Relaxed structures from a DFT study of Al on Li's site paired with one Li vacancy in LiAl (Fd-3m)

They can include metastable forms and reference structures, such as a clean host or a free molecule. Learned potentials proposed many of the starting structures, and made any amorphous part.

A periodic cell (Al55Li52), relaxed in r2SCAN:
107
Lattice="0 9.5155 9.5155 9.5155 0 9.5155 9.5155 9.5155 0" pbc="T T T"
Al 0.008 0.01 0.008
Al 6.324 6.326 0.016
Al 1.62 1.622 1.62
Al 4.709 4.71 1.643
Al 7.923 7.925 1.596
Li 6.3 6.302 3.206
Al 9.523 6.345 3.179
Li 9.531 9.533 3.185
Al 4.559 4.563 4.56
Li 11.232 11.233 4.623
Al 4.709 1.645 4.708
Al 1.644 4.711 4.708
Al 7.956 4.75 4.748
Al 4.749 7.957 4.748
Li 7.9 7.902 4.782
Al 11.107 7.927 4.758
Al 7.926 11.108 4.758
Al 6.245 6.246 6.244
Al 6.324 0.018 6.324
Li 6.301 3.209 6.3
Al 9.523 3.181 6.343
Al 0.017 6.326 6.324
Li 3.205 6.305 6.302
Li 9.528 6.342 6.339
Al 12.683 6.345 6.343
Al 3.179 9.524 6.343
Li 6.341 9.531 6.34
Al 9.523 9.525 6.324
Li 12.686 9.551 6.316
Al 6.343 12.684 6.342
Li 9.549 12.688 6.316
Al 12.685 12.686 6.397
Al 7.923 1.598 7.923
Li 7.901 4.784 7.9
Al 11.106 4.761 7.925
Al 1.595 7.925 7.923
Li 4.783 7.902 7.9
Al 7.901 7.903 7.901
Li 11.101 7.932 7.93
Al 14.268 7.931 7.928
Al 4.759 11.108 7.925
Li 7.931 11.103 7.93
Al 11.086 11.088 7.942
Li 14.287 11.104 7.937
Al 7.929 14.269 7.928
Li 11.102 14.288 7.938
Al 4.748 4.75 7.954
Al 6.343 3.181 9.522
Li 9.532 3.187 9.531
Al 3.179 6.345 9.522
Li 6.34 6.342 9.528
Al 9.523 6.326 9.523
Li 12.687 6.318 9.549
Li 3.185 9.533 9.531
Al 6.325 9.525 9.523
Li 9.491 9.493 9.49
Al 12.686 9.516 9.514
Li 15.871 9.512 9.509
Li 6.317 12.688 9.55
Al 9.515 12.688 9.514
Li 12.679 12.681 9.516
Li 9.51 15.871 9.51
Al 7.925 4.76 11.106
Al 4.759 7.927 11.105
Li 7.93 7.932 11.101
Al 11.086 7.944 11.086
Li 14.286 7.94 11.101
Al 7.943 11.088 11.086
Li 11.086 11.088 11.085
Al 14.276 11.1 11.098
Li 17.446 11.096 11.094
Li 7.937 14.288 11.102
Al 11.099 14.278 11.098
Li 14.27 14.271 11.107
Li 11.094 17.448 11.093
Li 11.233 4.625 11.232
Li 4.623 11.234 11.232
Al 6.343 6.345 12.682
Li 9.55 6.318 12.685
Al 12.685 6.399 12.684
Al 9.514 9.516 12.685
Li 12.679 9.519 12.678
Al 15.859 9.524 12.694
Li 6.317 9.552 12.686
Al 6.398 12.686 12.684
Li 9.517 12.68 12.678
Al 12.68 12.681 12.679
Li 15.867 12.682 12.68
Al 18.995 12.692 12.689
Li 12.681 15.869 12.68
Al 12.69 18.996 12.689
Al 7.929 7.93 14.267
Li 11.102 7.94 14.285
Li 7.938 11.104 14.286
Al 11.099 11.1 14.276
Li 14.27 11.109 14.269
Li 11.108 14.271 14.269
Al 14.271 14.272 14.27
Li 17.423 14.278 14.276
Li 14.277 17.425 14.276
Li 9.51 9.512 15.869
Li 12.681 12.682 15.866
Li 15.864 15.866 15.864
Li 11.094 11.095 17.445
Li 14.277 14.278 17.423
Li 17.444 17.445 17.443
Al 12.69 12.691 18.994

A periodic cell (Al55Li52), relaxed in r2SCAN:
107
Lattice="0 9.5155 9.5155 9.5155 0 9.5155 9.5155 9.5155 0" pbc="T T T"
Al 3.181 3.182 0.003
Al 7.935 7.937 1.534
Al 1.568 1.57 1.611
Al 4.787 4.788 1.634
Li 3.173 3.174 3.177
Al 6.333 3.16 3.181
Al 3.159 6.334 3.181
Al 9.481 6.374 3.206
Al 6.372 9.483 3.206
Li 6.53 6.532 3.317
Li 9.371 9.373 3.313
Al 4.806 4.809 4.734
Al 4.758 1.583 4.756
Al 7.913 4.714 4.755
Al 1.581 4.76 4.756
Al 4.712 7.914 4.755
Al 11.138 7.927 4.758
Al 7.926 11.139 4.758
Li 11.082 11.084 4.755
Li 9.363 6.481 6.197
Li 6.479 9.364 6.196
Al 3.192 3.193 6.309
Al 12.693 6.347 6.346
Al 6.383 6.384 6.303
Al 9.481 9.482 6.31
Li 12.69 9.518 6.348
Al 15.853 9.512 6.342
Li 9.516 12.691 6.348
Al 9.511 15.855 6.342
Li 6.34 3.151 6.357
Li 3.148 6.343 6.359
Al 7.932 1.586 7.929
Al 4.772 4.774 7.897
Li 7.936 4.787 7.902
Al 11.079 4.782 7.908
Al 1.583 7.934 7.93
Li 4.786 7.938 7.902
Li 11.071 7.92 7.909
Al 14.272 7.926 7.931
Al 4.78 11.081 7.907
Li 7.919 11.072 7.909
Al 11.091 11.093 7.915
Li 14.252 11.113 7.922
Al 7.924 14.273 7.931
Li 11.112 14.253 7.923
Al 7.937 7.939 7.98
Al 6.341 3.178 9.511
Li 9.52 3.173 9.515
Al 3.177 6.342 9.51
Li 6.334 6.335 9.519
Al 9.516 6.344 9.527
Li 12.692 6.332 9.523
Li 3.172 9.522 9.516
Al 6.343 9.518 9.527
Li 9.529 9.531 9.521
Al 12.683 9.512 9.513
Li 15.844 9.526 9.507
Li 6.331 12.693 9.522
Al 9.51 12.685 9.513
Li 12.693 12.694 9.511
Li 9.524 15.845 9.508
Al 7.929 4.758 11.099
Li 11.102 4.758 11.108
Al 4.757 7.931 11.099
Li 7.934 7.936 11.09
Al 11.098 7.932 11.1
Li 14.288 7.913 11.133
Li 4.757 11.105 11.108
Al 7.93 11.099 11.1
Li 11.105 11.107 11.092
Al 14.282 11.09 11.111
Li 17.454 11.078 11.12
Li 7.91 14.29 11.133
Al 11.089 14.283 11.111
Li 14.269 14.27 11.107
Li 11.077 17.456 11.12
Al 9.51 3.184 12.692
Al 6.346 6.348 12.682
Li 9.513 6.341 12.686
Al 3.183 9.511 12.691
Li 6.34 9.516 12.686
Al 9.516 9.518 12.683
Li 12.685 9.522 12.682
Li 9.52 12.686 12.683
Al 12.685 12.686 12.689
Li 15.855 12.687 12.676
Li 12.686 15.856 12.675
Al 7.931 7.932 14.272
Li 11.105 7.927 14.267
Li 7.926 11.106 14.268
Al 11.099 11.101 14.273
Li 14.298 11.091 14.283
Li 11.09 14.299 14.282
Al 14.275 14.276 14.273
Li 17.433 14.269 14.272
Li 14.267 17.434 14.272
Li 9.516 9.517 15.86
Al 12.682 9.516 15.854
Al 9.515 12.684 15.854
Li 12.685 12.687 15.863
Al 15.861 12.694 15.861
Li 15.863 15.865 15.863
Li 11.105 11.106 17.446
Li 14.274 14.275 17.431
Li 17.445 17.446 17.456
Al 9.52 9.522 19.02
Al 15.854 15.856 19.025

A periodic cell (Al55Li52), relaxed in r2SCAN:
107
Lattice="0 9.5155 9.5155 9.5155 0 9.5155 9.5155 9.5155 0" pbc="T T T"
Al 0.002 0.003 0.001
Al 4.729 4.731 1.519
Al 1.611 1.613 1.611
Al 7.902 7.904 1.623
Li 9.548 9.55 3.2
Li 6.067 6.068 3.442
Al 3.968 3.97 3.968
Li 11.38 11.381 4.483
Al 4.729 1.521 4.729
Al 1.52 4.731 4.729
Li 7.896 7.898 4.729
Al 8.008 4.766 4.764
Al 11.104 7.913 4.753
Al 4.765 8.01 4.764
Al 7.912 11.106 4.753
Li 6.067 3.444 6.066
Li 3.443 6.069 6.066
Al 6.316 6.317 6.315
Al 12.681 6.345 6.343
Al 9.541 9.543 6.305
Li 12.639 9.542 6.326
Li 9.54 12.64 6.325
Al 6.344 12.683 6.343
Li 9.519 6.362 6.36
Li 6.36 9.52 6.36
Al 12.715 12.716 6.41
Al 7.902 1.625 7.902
Li 7.896 4.731 7.896
Al 11.104 4.755 7.911
Al 1.623 7.904 7.902
Li 4.729 7.898 7.896
Al 7.926 7.928 7.926
Li 11.084 7.937 7.935
Al 14.263 7.929 7.927
Al 4.753 11.106 7.911
Li 7.935 11.086 7.935
Al 11.104 11.106 7.944
Li 14.321 11.119 7.904
Al 7.928 14.265 7.927
Li 11.118 14.322 7.904
Al 4.765 4.766 8.008
Li 9.548 3.202 9.547
Al 9.542 6.307 9.541
Li 12.639 6.327 9.54
Li 6.36 6.362 9.518
Li 3.2 9.55 9.548
Al 6.306 9.543 9.541
Li 9.507 9.508 9.506
Al 12.696 9.518 9.516
Li 15.875 9.51 9.508
Li 6.326 12.64 9.54
Al 9.517 12.698 9.516
Li 12.683 12.684 9.525
Al 15.856 12.692 9.532
Li 9.509 15.877 9.508
Al 12.691 15.857 9.532
Al 7.912 4.755 11.103
Al 4.753 7.913 11.104
Li 7.935 7.937 11.084
Al 11.104 7.946 11.104
Li 14.321 7.906 11.117
Al 7.945 11.106 11.104
Li 11.091 11.093 11.09
Al 14.279 11.102 11.1
Li 17.441 11.086 11.083
Li 7.904 14.322 11.117
Al 11.1 14.28 11.1
Li 14.28 14.282 11.097
Li 11.084 17.443 11.083
Li 11.38 4.485 11.379
Li 4.483 11.382 11.38
Li 9.54 6.327 12.638
Li 6.326 9.542 12.638
Al 6.344 6.345 12.681
Al 12.715 6.412 12.714
Al 9.517 9.518 12.696
Li 12.683 9.528 12.682
Al 15.856 9.534 12.69
Al 6.41 12.716 12.714
Li 9.526 12.684 12.682
Al 12.685 12.686 12.684
Li 15.862 12.681 12.679
Al 18.951 12.681 12.679
Al 9.532 15.857 12.69
Li 12.679 15.864 12.679
Al 12.679 18.953 12.679
Al 7.928 7.929 14.262
Li 11.118 7.906 14.32
Li 7.904 11.119 14.32
Al 11.1 11.102 14.278
Li 14.28 11.099 14.28
Li 11.097 14.282 14.28
Al 14.275 14.276 14.274
Li 17.433 14.279 14.276
Li 14.277 17.435 14.276
Li 9.509 9.51 15.875
Al 12.691 9.534 15.855
Al 9.532 12.692 15.855
Li 12.679 12.681 15.862
Li 15.868 15.87 15.868
Al 19.015 15.857 15.855
Al 15.855 19.017 15.855
Li 11.084 11.085 17.441
Li 14.277 14.279 17.433
Li 17.452 17.454 17.452
Al 12.679 12.681 18.951
Al 15.855 15.857 19.015

A periodic cell (Al55Li52), relaxed in r2SCAN:
107
Lattice="0 9.5155 9.5155 9.5155 0 9.5155 9.5155 9.5155 0" pbc="T T T"
Al 1.575 1.581 1.58
Al 4.755 4.765 1.601
Al 7.93 7.931 1.573
Li 3.154 3.142 3.143
Al 0 3.177 3.177
Al 6.347 3.196 3.196
Al 3.171 6.345 3.173
Li 6.384 6.364 3.191
Al 6.362 9.493 3.198
Li 9.503 9.488 3.2
Al 12.678 9.505 3.187
Al 4.731 4.746 4.736
Al 4.755 1.599 4.763
Al 1.603 4.757 4.755
Al 7.969 4.796 4.795
Al 4.747 7.921 4.753
Al 11.065 7.894 4.796
Al 7.931 11.111 4.758
Li 11.11 11.107 4.759
Li 8.071 7.778 4.915
Al 3.176 3.178 6.341
Al 0.002 6.337 6.337
Al 6.287 6.325 6.325
Al 3.178 9.514 6.338
Li 6.365 9.491 6.328
Al 9.514 9.557 6.348
Al 6.346 12.686 6.343
Li 9.519 12.687 6.338
Li 6.376 3.197 6.358
Li 3.167 6.358 6.358
Li 12.665 9.492 6.351
Li 8.069 4.913 7.778
Li 10.957 7.794 7.793
Al 7.928 1.576 7.927
Al 4.747 4.755 7.924
Al 11.066 4.797 7.894
Al 1.585 7.932 7.93
Li 4.768 7.931 7.931
Al 7.964 7.899 7.898
Al 14.283 7.93 7.929
Al 4.759 11.103 7.925
Li 7.924 11.106 7.939
Al 11.098 11.108 7.933
Li 14.269 11.107 7.926
Al 7.93 14.272 7.929
Li 11.107 14.266 7.928
Al 6.362 3.199 9.494
Li 9.503 3.2 9.486
Al 12.679 3.189 9.504
Al 3.177 6.339 9.514
Li 6.366 6.33 9.492
Li 12.665 6.351 9.493
Li 3.183 9.52 9.519
Al 6.358 9.504 9.503
Li 9.522 9.494 9.491
Al 12.665 9.494 9.492
Li 15.857 9.517 9.513
Li 6.333 12.69 9.523
Al 9.517 12.686 9.515
Li 12.691 12.687 9.515
Al 6.34 15.854 9.514
Li 9.515 15.857 9.52
Al 9.513 6.348 9.556
Al 7.932 4.758 11.111
Li 11.108 4.758 11.104
Al 4.759 7.927 11.101
Li 7.925 7.941 11.104
Al 11.097 7.936 11.105
Li 14.27 7.929 11.104
Li 4.767 11.104 11.104
Al 7.936 11.102 11.1
Li 11.102 11.096 11.095
Al 14.274 11.1 11.099
Li 17.444 11.101 11.1
Li 7.92 14.259 11.101
Al 11.102 14.273 11.089
Li 14.273 14.271 11.111
Li 11.108 17.456 11.092
Al 9.518 15.858 12.647
Al 6.347 6.345 12.684
Li 9.52 6.34 12.686
Li 6.334 9.524 12.688
Al 9.516 9.517 12.685
Li 12.692 9.515 12.687
Li 9.529 12.711 12.711
Al 12.664 12.705 12.704
Li 15.861 12.683 12.681
Li 12.659 15.855 12.707
Al 7.931 7.93 14.271
Li 11.105 7.93 14.266
Li 7.918 11.103 14.26
Al 11.103 11.09 14.272
Li 14.273 11.112 14.269
Al 14.281 14.273 14.271
Li 17.431 14.272 14.27
Li 14.276 17.44 14.264
Li 10.979 14.408 14.406
Al 6.339 9.514 15.853
Li 9.514 9.522 15.857
Al 9.519 12.648 15.856
Li 12.659 12.708 15.854
Al 12.725 15.862 15.861
Li 15.856 15.862 15.86
Li 14.276 14.266 17.439
Li 17.443 17.444 17.444
Li 11.11 11.094 17.454
Al 9.511 9.514 19.026
